Relaxed crystal structures

ScRhV2O8 (C2/m), relaxed in r2SCAN+U:
{"group": "C2/m", "cell": {"a": 8.419, "b": 5.67, "c": 6.246, "beta": 89.63}, "sites": [["Rh", "2a", 0, 0, 0], ["Sc", "2c", 0, 0, 0.5], ["V", "4i", 0.3562, 0, 0.2374], ["O", "4i", 0.234, 0, 0.0293], ["O", "4i", 0.2464, 0, 0.4585], ["O", "8j", 0.9766, 0.2407, 0.2405]]}

ScRhV2O8 (Pnnm), relaxed in r2SCAN+U:
{"group": "Pnnm", "cell": {"a": 8.431, "b": 6.221, "c": 5.676}, "sites": [["Rh", "2a", 0, 0, 0], ["Sc", "2c", 0, 0.5, 0], ["V", "4g", 0.3556, 0.2614, 0], ["O", "4g", 0.2347, 0.0472, 0], ["O", "4g", 0.2455, 0.4789, 0], ["O", "8h", 0.9758, 0.2428, 0.2408]]}

ScIrV2O8 (Pnnm), relaxed in r2SCAN+U:
{"group": "Pnnm", "cell": {"a": 8.463, "b": 6.211, "c": 5.703}, "sites": [["Ir", "2a", 0, 0, 0], ["Sc", "2c", 0, 0.5, 0], ["V", "4g", 0.355, 0.2623, 0], ["O", "4g", 0.2332, 0.048, 0], ["O", "4g", 0.2447, 0.4799, 0], ["O", "8h", 0.9751, 0.2427, 0.241]]}

Sc3IrV4O16 (C2/m), relaxed in r2SCAN+U:
{"group": "C2/m", "cell": {"a": 15.331, "b": 5.685, "c": 8.439, "beta": 123.56}, "sites": [["Ir", "2a", 0, 0, 0], ["Sc", "2d", 0, 0.5, 0.5], ["Sc", "4i", 0.2484, 0, 0.2504], ["V", "4i", 0.1251, 0, 0.7691], ["V", "4i", 0.6188, 0, 0.2593], ["O", "4i", 0.0219, 0, 0.7883], ["O", "4i", 0.2315, 0, 0.9873], ["O", "4i", 0.5144, 0, 0.2693], ["O", "4i", 0.7257, 0, 0.4799], ["O", "8j", 0.1196, 0.2377, 0.1437], ["O", "8j", 0.6254, 0.2417, 0.6504]]}

Sc3IrV4O16 (C2/m), relaxed in r2SCAN+U:
{"group": "C2/m", "cell": {"a": 8.445, "b": 5.691, "c": 12.763, "beta": 89.77}, "sites": [["Ir", "2a", 0, 0, 0], ["Sc", "2c", 0, 0, 0.5], ["Sc", "4i", 0.0022, 0, 0.2449], ["V", "4i", 0.3566, 0, 0.1173], ["V", "4i", 0.3587, 0, 0.6274], ["O", "4i", 0.2329, 0, 0.0157], ["O", "4i", 0.2473, 0, 0.2255], ["O", "4i", 0.2444, 0, 0.5218], ["O", "4i", 0.2428, 0, 0.7329], ["O", "8j", 0.9767, 0.2405, 0.1179], ["O", "8j", 0.9741, 0.2402, 0.6276]]}

Sc3IrV4O16 (P2), relaxed in r2SCAN+U:
{"group": "P2", "cell": {"a": 9.361, "b": 5.415, "c": 4.892, "beta": 93.72}, "sites": [["Ir", "1a", 0, 0.6492, 0], ["Sc", "1b", 0, 0.3161, 0.5], ["Sc", "1c", 0.5, 0.7334, 0], ["Sc", "1d", 0.5, 0.2494, 0.5], ["V", "2e", 0.254, 0.181, 0.0405], ["V", "2e", 0.2468, 0.8141, 0.5412], ["O", "2e", 0.3705, 0.9224, 0.2631], ["O", "2e", 0.861, 0.8862, 0.1605], ["O", "2e", 0.3618, 0.0735, 0.7586], ["O", "2e", 0.8498, 0.118, 0.6658], ["O", "2e", 0.378, 0.3952, 0.1597], ["O", "2e", 0.8735, 0.38, 0.1327], ["O", "2e", 0.3698, 0.5995, 0.6604], ["O", "2e", 0.8796, 0.6382, 0.6506]]}
